Relaxed point defects in ScGaS3 (Cmc21)

Each is one defect in a periodic cell, named by the atoms that it adds and removes. Nearby atoms may have rearranged, and its site needn't be the most stable one. Unless it was free, the lattice is the bulk crystal's, which may come from another functional.

Sn in place of one Sc atom (Ga10S30Sc9Sn, charge +1), loosely relaxed in r2SCAN+rVV10:
50
Lattice="7.4048 0 -6.1021 5.5536 9.6161 0 5.5536 -9.6161 6.1021" pbc="T T T"
Sn 7.409 3.249 -4.383
Sc 11.169 3.253 -4.432
Ga 9.257 -2.179 -4.007
Ga 11.104 7.442 -3.998
S 12.961 2.047 -3.183
S 5.552 2.073 -3.191
S 9.267 2.067 -3.19
S 7.405 -1.211 -3.053
S 11.103 -1.206 -3.053
S 9.253 8.4 -3.031
S 7.402 5.36 -2.925
S 11.103 5.363 -2.927
S 14.815 5.36 -2.919
Sc 7.415 -3.219 -1.381
Sc 11.109 -3.213 -1.388
Sc 5.529 6.398 -1.358
Sc 9.28 6.386 -1.356
Ga 12.95 2.162 -0.957
Ga 16.632 2.158 -0.957
Ga 5.58 2.188 -0.947
Ga 9.252 2.188 -0.942
S 5.561 -2.06 -0.125
S 9.26 -2.076 -0.116
S 12.953 -2.09 -0.115
S 16.645 -2.061 -0.121
S 7.405 7.542 -0.132
S 3.723 1.223 -0.015
S 7.411 1.208 -0.005
S 11.094 1.204 -0.009
S 14.795 1.206 0.015
S 12.967 -8.358 0.05
S 7.396 -5.374 0.11
S 11.13 -5.385 0.139
S 14.791 -5.369 0.145
S 5.574 4.254 0.126
S 9.254 4.251 0.132
Sc 9.199 -6.364 1.664
Sc 7.423 3.223 1.691
Sc 11.096 3.229 1.672
Ga 5.554 -2.171 2.099
Ga 9.251 -2.173 2.106
Ga 12.96 -2.152 2.105
S 7.401 -7.561 2.925
S 9.266 2.038 2.931
S 7.402 -1.204 3.059
S 11.106 -1.215 3.067
S 5.552 -4.25 3.172
S 9.255 -4.257 3.189
Sc 7.391 -3.211 4.711
Ga 7.434 -7.433 5.141

Sn in place of one Sc atom (Ga10S30Sc9Sn, charge -1), relaxed in r2SCAN+rVV10:
50
Lattice="7.4048 0 -6.1021 5.5536 9.6161 0 5.5536 -9.6161 6.1021" pbc="T T T"
Sn 7.403 3.186 -4.351
Sc 11.145 3.254 -4.435
Ga 11.098 7.485 -3.974
Ga 9.254 -2.107 -3.949
S 13.009 2.111 -3.171
S 5.373 1.965 -3.145
S 9.446 1.958 -3.148
S 7.387 -1.17 -2.998
S 11.13 -1.203 -2.991
S 9.259 8.47 -3.016
S 9.244 -4.203 -2.941
S 11.094 5.408 -2.921
S 7.408 5.502 -2.794
Sc 7.397 -3.223 -1.365
Sc 11.105 -3.259 -1.349
Sc 9.238 6.45 -1.346
Sc 5.571 6.459 -1.348
Ga 5.538 2.197 -0.953
Ga 9.29 2.195 -0.956
Ga 16.642 2.157 -0.969
Ga 12.954 2.17 -0.947
S 12.959 -8.462 -0.096
S 9.251 -2.06 -0.119
S 12.965 -2.122 -0.074
S 5.573 -2.048 -0.086
S 16.642 -2.032 -0.092
S 7.409 7.604 -0.06
S 10.946 -5.378 0.028
S 14.969 -5.372 0.033
S 3.72 1.205 0.034
S 11.115 1.212 0.032
S 14.791 1.191 -0.003
S 7.414 1.253 -0.023
S 7.355 -5.363 0.115
S 5.592 4.277 0.109
S 9.272 4.271 0.113
Sc 9.222 -6.379 1.665
Sc 11.098 3.242 1.681
Sc 7.418 3.27 1.656
Ga 5.554 -2.173 2.133
Ga 9.251 -2.174 2.104
Ga 12.954 -2.113 2.154
S 7.374 -7.545 2.916
S 9.241 2.084 2.904
S 7.408 -1.214 3.079
S 11.073 -1.158 3.051
S 5.558 -4.249 3.195
S 9.279 -4.229 3.172
Sc 7.427 -3.254 4.75
Ga 7.432 -7.455 5.144

Sn in place of one Sc atom (Ga10S30Sc9Sn, atomic moments summing to 0.7 μB), relaxed in r2SCAN+rVV10:
50
Lattice="7.4048 0 -6.1021 5.5536 9.6161 0 5.5536 -9.6161 6.1021" pbc="T T T"
Sn 7.402 3.191 -4.369
Sc 11.148 3.25 -4.445
Ga 9.252 -2.157 -3.984
Ga 11.098 7.451 -3.994
S 5.464 2.009 -3.173
S 9.345 2.005 -3.174
S 12.976 2.072 -3.185
S 7.393 -1.202 -3.033
S 11.111 -1.214 -3.026
S 9.257 8.429 -3.031
S 7.403 5.426 -2.867
S 11.097 5.374 -2.929
S 14.804 5.374 -2.931
Sc 7.401 -3.229 -1.378
Sc 11.104 -3.245 -1.371
Sc 5.553 6.419 -1.365
Sc 9.252 6.407 -1.364
Ga 5.555 2.185 -0.951
Ga 9.263 2.185 -0.95
Ga 12.943 2.156 -0.96
Ga 16.632 2.156 -0.97
S 5.56 -2.065 -0.112
S 9.251 -2.076 -0.121
S 12.956 -2.109 -0.1
S 16.644 -2.056 -0.114
S 7.405 7.563 -0.102
S 12.959 -8.416 -0.023
S 3.714 1.207 0.001
S 7.407 1.22 -0.016
S 11.096 1.199 0.008
S 14.788 1.194 -0.004
S 7.369 -5.377 0.105
S 11.042 -5.386 0.08
S 14.87 -5.376 0.085
S 5.578 4.259 0.111
S 9.258 4.254 0.117
Sc 9.211 -6.372 1.652
Sc 7.413 3.239 1.669
Sc 11.092 3.229 1.671
Ga 5.55 -2.179 2.111
Ga 9.248 -2.178 2.102
Ga 12.953 -2.136 2.126
S 7.388 -7.556 2.913
S 9.248 2.054 2.911
S 7.401 -1.217 3.064
S 11.086 -1.188 3.057
S 5.551 -4.257 3.178
S 9.265 -4.25 3.175
Sc 7.407 -3.241 4.727
Ga 7.429 -7.447 5.134

Sn in place of one Sc atom (Ga10S30Sc9Sn, charge +1), relaxed in HSE06:
50
Lattice="7.4048 0 -6.1021 5.5536 9.6161 0 5.5536 -9.6161 6.1021" pbc="T T T"
Sn 7.408 3.254 -4.376
Sc 11.178 3.257 -4.429
Ga 9.258 -2.2 -4.015
Ga 11.108 7.429 -4.002
S 12.962 2.047 -3.185
S 5.543 2.076 -3.198
S 9.274 2.072 -3.198
S 7.41 -1.236 -3.055
S 11.097 -1.228 -3.054
S 9.255 8.374 -3.035
S 7.402 5.365 -2.919
S 11.11 5.36 -2.919
S 14.814 5.354 -2.905
Sc 7.414 -3.227 -1.378
Sc 11.11 -3.22 -1.388
Sc 5.522 6.392 -1.357
Sc 9.29 6.377 -1.354
Ga 5.58 2.203 -0.953
Ga 12.947 2.181 -0.964
Ga 16.631 2.179 -0.964
Ga 9.249 2.2 -0.949
S 5.565 -2.066 -0.128
S 9.261 -2.089 -0.12
S 12.954 -2.089 -0.125
S 16.641 -2.07 -0.123
S 7.407 7.523 -0.14
S 12.966 -8.325 0.046
S 3.725 1.245 -0.019
S 7.409 1.232 -0.007
S 11.092 1.232 -0.016
S 14.795 1.237 0.007
S 7.394 -5.367 0.122
S 9.252 4.25 0.149
S 5.576 4.259 0.136
S 11.124 -5.38 0.162
S 14.797 -5.371 0.165
Sc 9.191 -6.356 1.667
Sc 7.417 3.228 1.699
Sc 11.104 3.236 1.677
Ga 5.55 -2.18 2.093
Ga 9.249 -2.188 2.1
Ga 12.96 -2.159 2.092
S 7.401 -7.561 2.925
S 9.269 2.048 2.926
S 7.401 -1.227 3.053
S 11.105 -1.241 3.06
S 9.251 -4.261 3.198
S 5.553 -4.249 3.179
Sc 7.392 -3.218 4.713
Ga 7.438 -7.422 5.136

Sn in place of one Sc atom (Ga10S30Sc9Sn, atomic moments summing to 0.7 μB), relaxed in HSE06:
50
Lattice="7.4048 0 -6.1021 5.5536 9.6161 0 5.5536 -9.6161 6.1021" pbc="T T T"
Sn 7.401 3.182 -4.373
Sc 11.157 3.259 -4.442
Ga 9.253 -2.172 -3.986
Ga 11.1 7.439 -4
S 5.452 2.016 -3.175
S 9.356 2.014 -3.174
S 12.975 2.075 -3.187
S 7.394 -1.226 -3.031
S 11.11 -1.236 -3.026
S 9.259 8.404 -3.033
S 7.402 5.419 -2.854
S 11.096 5.374 -2.919
S 14.803 5.371 -2.92
Sc 11.106 -3.254 -1.368
Sc 7.401 -3.237 -1.375
Sc 5.553 6.412 -1.363
Sc 9.252 6.401 -1.36
Ga 5.549 2.197 -0.956
Ga 9.264 2.196 -0.952
Ga 12.948 2.177 -0.966
Ga 16.626 2.181 -0.982
S 12.955 -8.393 -0.054
S 5.561 -2.074 -0.116
S 9.252 -2.088 -0.127
S 12.957 -2.116 -0.105
S 16.643 -2.065 -0.119
S 7.405 7.552 -0.102
S 3.711 1.229 0.002
S 7.403 1.247 -0.017
S 11.102 1.228 0
S 14.791 1.223 -0.005
S 7.368 -5.369 0.118
S 11.023 -5.38 0.098
S 14.885 -5.373 0.101
S 5.582 4.262 0.121
S 9.256 4.254 0.134
Sc 9.2 -6.362 1.656
Sc 7.409 3.245 1.676
Sc 11.1 3.238 1.675
Ga 5.548 -2.19 2.104
Ga 9.246 -2.192 2.094
Ga 12.957 -2.156 2.119
S 7.388 -7.557 2.909
S 9.252 2.061 2.902
S 11.087 -1.216 3.048
S 7.399 -1.241 3.062
S 5.552 -4.256 3.185
S 9.264 -4.25 3.185
Sc 7.406 -3.25 4.73
Ga 7.433 -7.428 5.126

Sn in place of one Sc atom (Ga10S30Sc9Sn, charge -1), loosely relaxed in HSE06:
50
Lattice="7.4048 0 -6.1021 5.5536 9.6161 0 5.5536 -9.6161 6.1021" pbc="T T T"
Sn 7.404 3.177 -4.368
Sc 11.155 3.26 -4.432
Ga 11.098 7.467 -3.98
Ga 9.256 -2.12 -3.949
S 13.014 2.115 -3.174
S 5.358 1.968 -3.141
S 9.463 1.961 -3.142
S 7.384 -1.197 -2.997
S 11.131 -1.221 -2.991
S 9.264 8.447 -3.018
S 9.246 -4.207 -2.932
S 11.091 5.403 -2.905
S 7.406 5.504 -2.771
Sc 7.399 -3.234 -1.364
Sc 11.106 -3.264 -1.348
Sc 9.238 6.448 -1.337
Sc 5.571 6.459 -1.341
Ga 5.528 2.206 -0.952
Ga 9.29 2.205 -0.954
Ga 12.957 2.186 -0.953
Ga 16.645 2.179 -0.981
S 12.956 -8.469 -0.137
S 5.577 -2.056 -0.09
S 9.251 -2.068 -0.125
S 12.965 -2.129 -0.075
S 16.638 -2.036 -0.097
S 7.411 7.601 -0.056
S 10.913 -5.369 0.034
S 15.001 -5.364 0.035
S 3.708 1.224 0.034
S 11.119 1.237 0.029
S 14.797 1.219 -0.011
S 7.409 1.276 -0.023
S 7.348 -5.357 0.127
S 5.598 4.281 0.118
S 9.274 4.275 0.127
Sc 9.211 -6.371 1.669
Sc 11.099 3.248 1.685
Sc 7.418 3.277 1.659
Ga 5.555 -2.18 2.128
Ga 9.252 -2.184 2.097
Ga 12.955 -2.127 2.153
S 7.37 -7.546 2.91
S 9.242 2.086 2.894
S 11.072 -1.176 3.048
S 7.409 -1.234 3.076
S 5.558 -4.246 3.199
S 9.282 -4.227 3.183
Sc 7.426 -3.26 4.749
Ga 7.427 -7.438 5.135
